Relaxed surfaces of ZrSc2N3 (C2/m)

Miller indices refer to the conventional cell with roughly a = 5.5 Å, b = 9.6 Å, c = 5.5 Å, beta = 109.5°. A slab's termination, or an adsorbate's site, needn't be the most stable one. Unless it was free, the lattice is the bulk crystal's, which may come from another functional.

A (131) slab (30 N, 20 Sc and 10 Zr atoms), relaxed in r2SCAN:
60
Lattice="7.1551 0 0 2.8591 8.5883 0 0 0 24.0669" pbc="T T F"
N 3.911 1.079 7.532
N 6.816 2.514 7.521
N 2.483 3.925 7.518
N 5.381 5.364 7.546
N 8.221 6.779 7.528
N 3.937 8.247 7.543
Sc 6.06 0.351 7.597
Zr 1.797 1.78 7.612
Sc 4.646 3.209 7.601
Zr 7.516 4.667 7.61
Sc 3.213 6.088 7.583
Sc 6.093 7.522 7.593
N 6.076 0.362 9.737
N 1.787 1.788 9.715
N 4.65 3.217 9.74
N 7.506 4.65 9.71
N 3.217 6.08 9.738
N 6.078 7.514 9.748
Sc 3.953 1.064 9.801
Sc 6.776 2.494 9.804
Sc 2.512 3.946 9.812
Zr 5.351 5.372 9.81
Sc 8.226 6.813 9.807
Zr 3.922 8.214 9.813
Zr 6.084 0.355 12.036
N 3.924 1.071 12.038
Sc 1.788 1.789 12.033
N 6.806 2.507 12.029
Zr 4.646 3.223 12.031
N 2.494 3.933 12.024
Sc 7.522 4.648 12.026
N 5.368 5.374 12.039
Sc 3.217 6.083 12.033
N 8.221 6.792 12.028
Sc 6.067 7.518 12.04
N 3.94 8.233 12.043
N 6.081 0.36 14.327
Sc 3.955 1.084 14.263
Sc 6.777 2.514 14.266
N 4.654 3.216 14.329
Zr 2.513 3.952 14.254
N 7.511 4.652 14.319
Sc 5.364 5.353 14.26
N 3.217 6.086 14.329
Zr 8.238 6.794 14.257
Sc 3.922 8.22 14.254
N 1.788 1.79 14.352
N 6.084 7.516 14.356
Sc 6.084 0.369 16.466
N 3.914 1.064 16.546
Zr 1.778 1.797 16.455
N 6.819 2.499 16.535
Sc 4.67 3.227 16.47
N 2.497 3.919 16.524
Sc 7.497 4.644 16.474
N 5.368 5.387 16.538
Sc 3.221 6.078 16.484
N 8.208 6.802 16.521
Zr 6.074 7.499 16.457
N 3.951 8.241 16.549

A (10-1) slab (30 N, 20 Sc and 10 Zr atoms), relaxed in r2SCAN:
60
Lattice="6.3994 0 0 0 9.6027 0 0 0 24.0625" pbc="T T F"
N 1.576 0 7.52
N 4.825 0 7.521
N 1.591 3.188 7.542
N 4.816 3.186 7.526
N 1.591 6.415 7.542
N 4.816 6.417 7.526
Sc 3.208 1.601 7.6
Zr 6.392 1.613 7.611
Sc 3.222 4.801 7.577
Sc 6.39 4.801 7.588
Sc 3.208 8.002 7.6
Zr 6.392 7.99 7.611
N 0.002 1.601 9.714
N 3.203 1.596 9.741
N 0.008 4.801 9.739
N 3.205 4.801 9.732
N 0.002 8.002 9.714
N 3.203 8.007 9.741
Sc 1.62 0 9.805
Sc 4.782 0 9.806
Zr 1.617 3.213 9.807
Sc 4.796 3.22 9.805
Zr 1.617 6.39 9.807
Sc 4.796 6.382 9.805
N 1.592 0 12.027
N 4.813 0 12.036
Sc 0.003 1.587 12.031
Zr 3.202 1.603 12.031
N 1.595 3.202 12.037
N 4.81 3.202 12.025
Sc 0.003 4.801 12.031
Sc 3.202 4.801 12.031
N 1.595 6.401 12.037
N 4.81 6.401 12.025
Sc 0.003 8.015 12.031
Zr 3.202 8 12.031
Sc 1.623 0 14.256
Sc 4.785 0 14.258
N 0.003 1.601 14.348
N 3.202 1.596 14.321
Sc 1.609 3.22 14.257
Zr 4.788 3.213 14.255
N 3.2 4.801 14.33
N 6.397 4.801 14.323
Sc 1.609 6.382 14.257
Zr 4.788 6.39 14.255
N 0.003 8.002 14.348
N 3.202 8.007 14.321
N 1.58 0 16.541
N 4.828 0 16.543
Zr 0.013 1.613 16.451
Sc 3.197 1.601 16.462
N 1.589 3.186 16.537
N 4.813 3.188 16.52
Sc 0.015 4.801 16.475
Sc 3.183 4.801 16.486
N 1.589 6.417 16.537
N 4.813 6.415 16.52
Zr 0.013 7.99 16.451
Sc 3.197 8.002 16.462
